Relaxed structures from a DFT study of the reaction Cl* + H* → HCl(g) (recombinative desorption) at the two atoms of one dimer (Si-Cl and Si-H) on otherwise H-covered Si0.75Ge0.25(001)-2×1

They can include metastable forms and reference structures, such as a clean host or a free molecule. Learned potentials proposed many of the starting structures, and made any amorphous part.

A slab (ClGe27H47Si85), relaxed in r2SCAN+rVV10 with the first 64 atoms held:
160
Lattice="15.5313 0 0 0 15.5313 0 0 0 25" pbc="T T F"
H 1.941 0.808 6.032
H 5.824 0.808 6.032
H 9.707 0.808 6.032
H 13.59 0.77 6
H 1.941 3.074 6.032
H 5.824 3.074 6.032
H 9.707 3.074 6.032
H 13.59 3.112 6
H 1.941 4.691 6.032
H 5.824 4.691 6.032
H 9.707 4.653 6
H 13.59 4.653 6
H 1.941 6.957 6.032
H 5.824 6.957 6.032
H 9.707 6.995 6
H 13.59 6.995 6
H 1.941 8.536 6
H 5.824 8.574 6.032
H 9.707 8.574 6.032
H 13.59 8.574 6.032
H 5.824 10.84 6.032
H 9.707 10.84 6.032
H 13.59 10.84 6.032
H 1.941 10.878 6
H 1.941 12.457 6.032
H 5.824 12.457 6.032
H 9.707 12.457 6.032
H 13.59 12.457 6.032
H 1.941 14.723 6.032
H 5.824 14.723 6.032
H 9.707 14.723 6.032
H 13.59 14.723 6.032
Si 1.941 1.941 7
Si 5.824 1.941 7
Si 9.707 1.941 7
Ge 13.59 1.941 7
Si 1.941 5.824 7
Si 5.824 5.824 7
Ge 9.707 5.824 7
Ge 13.59 5.824 7
Ge 1.941 9.707 7
Si 5.824 9.707 7
Si 9.707 9.707 7
Si 13.59 9.707 7
Si 1.941 13.59 7
Si 5.824 13.59 7
Si 9.707 13.59 7
Si 13.59 13.59 7
Si 0 1.941 8.373
Ge 3.883 1.941 8.373
Si 7.766 1.941 8.373
Si 11.649 1.941 8.373
Ge 0 5.824 8.373
Si 3.883 5.824 8.373
Si 7.766 5.824 8.373
Si 11.649 5.824 8.373
Si 0 9.707 8.373
Si 3.883 9.707 8.373
Si 7.766 9.707 8.373
Si 11.649 9.707 8.373
Ge 0 13.59 8.373
Ge 3.883 13.59 8.373
Si 7.766 13.59 8.373
Si 11.649 13.59 8.373
Si 7.736 0 9.732
Si 3.897 3.907 9.741
Si 7.711 3.886 9.712
Si 11.695 3.883 9.711
Si 15.502 3.857 9.747
Si 0.005 7.792 9.735
Si 3.903 7.768 9.723
Ge 11.667 7.767 9.75
Si 3.893 11.626 9.734
Si 7.759 11.647 9.713
Si 11.663 11.648 9.714
Si 15.527 11.623 9.736
Ge 11.681 -0.001 9.765
Si 15.503 0.026 9.751
Ge 7.728 7.764 9.765
Ge 3.913 15.528 9.814
Si 1.934 3.884 11.021
Ge 9.702 3.886 11.02
Si 1.952 7.769 11.02
Si 1.946 11.639 11.025
Si 9.71 11.646 11.006
Si 9.675 15.528 11.042
Si 1.904 0.006 11.065
Si 5.812 3.886 11.144
Si 9.707 7.772 11.078
Si 13.621 0.009 11.207
Si 13.585 3.847 11.162
Si 5.781 7.765 11.175
Ge 13.634 7.791 11.212
Ge 5.831 11.67 11.175
Ge 13.594 11.652 11.183
Si 5.867 15.51 11.212
Si 1.93 1.957 12.345
Si 1.925 5.824 12.331
Si 1.942 9.703 12.342
Si 9.728 9.722 12.349
Si 1.941 13.581 12.341
Si 9.691 13.579 12.324
Si 9.705 1.924 12.359
Si 9.728 5.841 12.376
Si 13.559 1.94 12.585
Ge 5.797 1.953 12.597
Ge 5.783 5.818 12.593
Ge 13.602 5.781 12.624
Ge 5.821 9.684 12.632
Si 13.602 9.727 12.646
Si 5.843 13.606 12.626
Si 13.631 13.613 12.592
Si 11.529 1.941 13.835
Si 3.726 1.972 13.846
Si 3.717 5.822 13.849
Si 0.125 9.71 13.845
Si 11.548 9.71 13.85
Si 0.124 13.577 13.841
Si 3.774 13.594 13.818
Si 7.898 13.571 13.845
Ge 11.557 13.592 13.837
Ge 7.881 1.922 13.903
Ge 0.079 1.957 13.868
Si 0.143 5.823 13.861
Si 11.533 5.822 13.873
Ge 7.88 5.851 13.895
Si 3.737 9.678 13.861
Si 7.916 9.728 13.854
Ge 3.149 0.002 15.082
Si 10.924 0.018 15.071
Si 0.741 3.912 15.1
Si 3.142 3.895 15.073
Si 10.982 3.875 15.079
Si 0.722 7.771 15.059
Si 3.129 7.752 15.07
Si 8.546 7.822 15.073
Si 10.956 7.776 15.068
Si 0.708 11.646 15.062
Si 10.921 11.629 15.073
Ge 3.156 11.651 15.087
Si 8.514 11.651 15.069
Si 0.704 15.503 15.07
Si 8.52 15.476 15.09
Ge 8.545 3.886 15.184
H 11.47 0.015 16.46
H 0.207 3.926 16.494
H 3.703 3.895 16.457
H 11.567 3.852 16.452
H 3.663 7.742 16.463
H 0.179 7.77 16.45
H 11.466 7.793 16.471
H 0.168 11.645 16.454
H 11.454 11.642 16.467
H 3.707 11.669 16.52
H 7.976 11.654 16.46
H 7.999 15.449 16.488
H 0.172 15.489 16.464
H 3.705 15.527 16.514
H 8.013 3.891 16.624
Cl 7.813 7.857 17.023

A slab (Ge27H46Si85), relaxed in r2SCAN+rVV10 with the first 64 atoms held:
158
Lattice="15.5313 0 0 0 15.5313 0 0 0 25" pbc="T T F"
H 1.941 0.808 6.032
H 5.824 0.808 6.032
H 9.707 0.808 6.032
H 13.59 0.77 6
H 1.941 3.074 6.032
H 5.824 3.074 6.032
H 9.707 3.074 6.032
H 13.59 3.112 6
H 1.941 4.691 6.032
H 5.824 4.691 6.032
H 9.707 4.653 6
H 13.59 4.653 6
H 1.941 6.957 6.032
H 5.824 6.957 6.032
H 9.707 6.995 6
H 13.59 6.995 6
H 1.941 8.536 6
H 5.824 8.574 6.032
H 9.707 8.574 6.032
H 13.59 8.574 6.032
H 5.824 10.84 6.032
H 9.707 10.84 6.032
H 13.59 10.84 6.032
H 1.941 10.878 6
H 1.941 12.457 6.032
H 5.824 12.457 6.032
H 9.707 12.457 6.032
H 13.59 12.457 6.032
H 1.941 14.723 6.032
H 5.824 14.723 6.032
H 9.707 14.723 6.032
H 13.59 14.723 6.032
Si 1.941 1.941 7
Si 5.824 1.941 7
Si 9.707 1.941 7
Ge 13.59 1.941 7
Si 1.941 5.824 7
Si 5.824 5.824 7
Ge 9.707 5.824 7
Ge 13.59 5.824 7
Ge 1.941 9.707 7
Si 5.824 9.707 7
Si 9.707 9.707 7
Si 13.59 9.707 7
Si 1.941 13.59 7
Si 5.824 13.59 7
Si 9.707 13.59 7
Si 13.59 13.59 7
Si 0 1.941 8.373
Ge 3.883 1.941 8.373
Si 7.766 1.941 8.373
Si 11.649 1.941 8.373
Ge 0 5.824 8.373
Si 3.883 5.824 8.373
Si 7.766 5.824 8.373
Si 11.649 5.824 8.373
Si 0 9.707 8.373
Si 3.883 9.707 8.373
Si 7.766 9.707 8.373
Si 11.649 9.707 8.373
Ge 0 13.59 8.373
Ge 3.883 13.59 8.373
Si 7.766 13.59 8.373
Si 11.649 13.59 8.373
Si 7.738 0 9.732
Si 15.505 0.025 9.749
Si 3.895 3.907 9.741
Si 7.707 3.883 9.706
Si 11.694 3.882 9.709
Si 15.497 3.858 9.749
Si 0.003 7.792 9.737
Si 3.905 7.768 9.725
Si 3.891 11.625 9.734
Si 7.754 11.65 9.705
Si 11.665 11.649 9.71
Si 15.523 11.621 9.739
Ge 11.682 -0.002 9.764
Ge 7.74 7.764 9.77
Ge 11.669 7.767 9.754
Ge 3.915 15.528 9.815
Si 1.932 3.884 11.021
Ge 9.695 3.883 11.008
Si 1.952 7.769 11.02
Si 1.944 11.638 11.025
Si 9.705 11.66 10.986
Si 9.678 15.53 11.042
Si 1.905 0.006 11.064
Si 5.813 3.882 11.142
Si 9.715 7.774 11.097
Si 13.625 0.008 11.203
Si 13.58 3.853 11.168
Si 5.79 7.766 11.174
Ge 13.635 7.79 11.22
Ge 13.589 11.645 11.19
Ge 5.831 11.673 11.174
Si 5.87 15.509 11.213
Si 1.931 1.957 12.345
Si 1.922 5.824 12.33
Si 1.94 9.702 12.343
Si 9.753 9.748 12.343
Si 1.942 13.58 12.34
Si 9.696 13.58 12.317
Si 9.71 1.926 12.351
Si 9.747 5.826 12.382
Si 13.562 1.939 12.58
Ge 5.799 1.952 12.599
Ge 5.779 5.817 12.591
Ge 13.588 5.784 12.642
Ge 5.822 9.684 12.632
Si 5.847 13.605 12.629
Si 13.633 13.614 12.587
Si 13.589 9.721 12.663
Si 11.534 1.941 13.826
Si 3.727 1.971 13.846
Si 3.714 5.82 13.849
Si 0.122 9.708 13.847
Si 0.125 13.576 13.84
Si 3.776 13.594 13.817
Si 7.907 13.57 13.843
Ge 11.562 13.591 13.829
Ge 7.889 1.914 13.898
Ge 0.08 1.957 13.868
Si 0.14 5.824 13.862
Ge 7.868 5.8 13.917
Si 11.522 5.862 13.907
Si 3.736 9.679 13.862
Si 11.537 9.671 13.881
Si 7.918 9.768 13.856
Si 8.877 7.806 14.655
Ge 3.149 0.001 15.082
Si 10.932 0.018 15.062
Si 0.74 3.913 15.1
Si 3.141 3.893 15.073
Si 11.021 3.878 15.077
Si 0.721 7.771 15.062
Si 3.128 7.751 15.068
Si 0.707 11.645 15.062
Si 10.957 11.626 15.073
Ge 3.154 11.652 15.087
Si 8.552 11.67 15.081
Si 0.705 15.502 15.069
Si 8.53 15.473 15.087
Ge 8.587 3.852 15.2
Si 11.087 7.778 15.253
H 11.48 0.015 16.451
H 11.588 3.829 16.457
H 0.209 3.924 16.495
H 3.704 3.895 16.456
H 3.668 7.741 16.46
H 0.184 7.77 16.455
H 0.17 11.648 16.455
H 3.706 11.67 16.52
H 8 11.661 16.468
H 11.475 11.664 16.472
H 8.007 15.448 16.485
H 0.174 15.488 16.464
H 3.706 15.526 16.513
H 8.036 3.877 16.632

A slab (Ge27H46Si85), relaxed in r2SCAN+rVV10 with the first 64 atoms held:
158
Lattice="15.5313 0 0 0 15.5313 0 0 0 25" pbc="T T F"
H 1.941 0.808 6.032
H 5.824 0.808 6.032
H 9.707 0.808 6.032
H 13.59 0.77 6
H 1.941 3.074 6.032
H 5.824 3.074 6.032
H 9.707 3.074 6.032
H 13.59 3.112 6
H 1.941 4.691 6.032
H 5.824 4.691 6.032
H 9.707 4.653 6
H 13.59 4.653 6
H 1.941 6.957 6.032
H 5.824 6.957 6.032
H 9.707 6.995 6
H 13.59 6.995 6
H 1.941 8.536 6
H 5.824 8.574 6.032
H 9.707 8.574 6.032
H 13.59 8.574 6.032
H 5.824 10.84 6.032
H 9.707 10.84 6.032
H 13.59 10.84 6.032
H 1.941 10.878 6
H 1.941 12.457 6.032
H 5.824 12.457 6.032
H 9.707 12.457 6.032
H 13.59 12.457 6.032
H 1.941 14.723 6.032
H 5.824 14.723 6.032
H 9.707 14.723 6.032
H 13.59 14.723 6.032
Si 1.941 1.941 7
Si 5.824 1.941 7
Si 9.707 1.941 7
Ge 13.59 1.941 7
Si 1.941 5.824 7
Si 5.824 5.824 7
Ge 9.707 5.824 7
Ge 13.59 5.824 7
Ge 1.941 9.707 7
Si 5.824 9.707 7
Si 9.707 9.707 7
Si 13.59 9.707 7
Si 1.941 13.59 7
Si 5.824 13.59 7
Si 9.707 13.59 7
Si 13.59 13.59 7
Si 0 1.941 8.373
Ge 3.883 1.941 8.373
Si 7.766 1.941 8.373
Si 11.649 1.941 8.373
Ge 0 5.824 8.373
Si 3.883 5.824 8.373
Si 7.766 5.824 8.373
Si 11.649 5.824 8.373
Si 0 9.707 8.373
Si 3.883 9.707 8.373
Si 7.766 9.707 8.373
Si 11.649 9.707 8.373
Ge 0 13.59 8.373
Ge 3.883 13.59 8.373
Si 7.766 13.59 8.373
Si 11.649 13.59 8.373
Si 7.734 0 9.731
Si 3.902 3.909 9.744
Si 7.712 3.886 9.711
Si 11.701 3.88 9.703
Si 15.505 3.857 9.747
Si 0.003 7.792 9.737
Si 3.905 7.768 9.725
Si 0 11.623 9.735
Si 3.9 11.623 9.737
Si 7.758 11.648 9.709
Si 11.669 11.651 9.706
Ge 11.679 -0.001 9.765
Si 15.501 0.026 9.752
Ge 7.725 7.764 9.769
Ge 11.653 7.767 9.757
Ge 3.911 15.528 9.812
Si 1.936 3.884 11.021
Ge 9.712 3.88 11.005
Si 1.951 7.769 11.021
Si 1.949 11.639 11.025
Si 9.716 11.661 10.985
Si 9.674 15.53 11.041
Si 1.902 0.006 11.064
Si 9.695 7.776 11.099
Si 13.618 0.009 11.208
Si 13.586 3.843 11.159
Si 5.817 3.892 11.152
Si 5.78 7.766 11.186
Ge 13.625 7.792 11.21
Ge 5.838 11.66 11.186
Ge 13.596 11.656 11.179
Si 5.863 15.509 11.207
Si 1.929 1.957 12.345
Si 1.923 5.824 12.331
Si 1.944 9.703 12.343
Si 9.698 9.751 12.345
Si 1.94 13.581 12.34
Si 9.688 13.581 12.317
Si 9.702 1.926 12.351
Si 9.7 5.824 12.381
Si 13.556 1.94 12.588
Ge 5.794 1.951 12.592
Ge 5.792 5.822 12.613
Ge 13.603 5.78 12.62
Si 13.606 9.729 12.642
Si 5.841 13.606 12.622
Si 13.628 13.613 12.594
Ge 5.842 9.677 12.658
Si 11.522 1.937 13.832
Si 3.725 1.971 13.845
Si 3.715 5.822 13.848
Si 0.125 9.712 13.847
Si 11.551 9.765 13.843
Si 0.123 13.577 13.841
Si 3.774 13.593 13.816
Si 7.894 13.569 13.837
Ge 11.551 13.594 13.834
Ge 7.877 1.916 13.894
Ge 0.078 1.956 13.868
Si 0.141 5.821 13.863
Si 11.538 5.769 13.88
Ge 7.888 5.888 13.935
Si 3.74 9.676 13.861
Si 7.938 9.677 13.9
Si 10.611 7.776 14.627
Ge 3.148 0.002 15.081
Si 10.916 0.017 15.067
Si 10.942 3.847 15.098
Si 0.74 3.91 15.102
Si 3.141 3.895 15.072
Si 0.715 7.771 15.06
Si 3.122 7.752 15.07
Si 0.709 11.647 15.063
Ge 3.156 11.649 15.085
Si 8.482 11.648 15.067
Si 10.887 11.652 15.087
Si 0.704 15.502 15.07
Si 8.514 15.473 15.081
Ge 8.506 3.881 15.184
Si 8.421 7.822 15.293
H 11.463 0.014 16.456
H 11.546 3.838 16.463
H 0.205 3.924 16.495
H 3.7 3.894 16.456
H 3.652 7.741 16.465
H 0.17 7.771 16.45
H 0.167 11.646 16.454
H 11.438 11.649 16.474
H 3.704 11.671 16.52
H 7.963 11.681 16.466
H 7.99 15.449 16.479
H 0.171 15.488 16.464
H 3.703 15.526 16.513
H 7.998 3.852 16.634
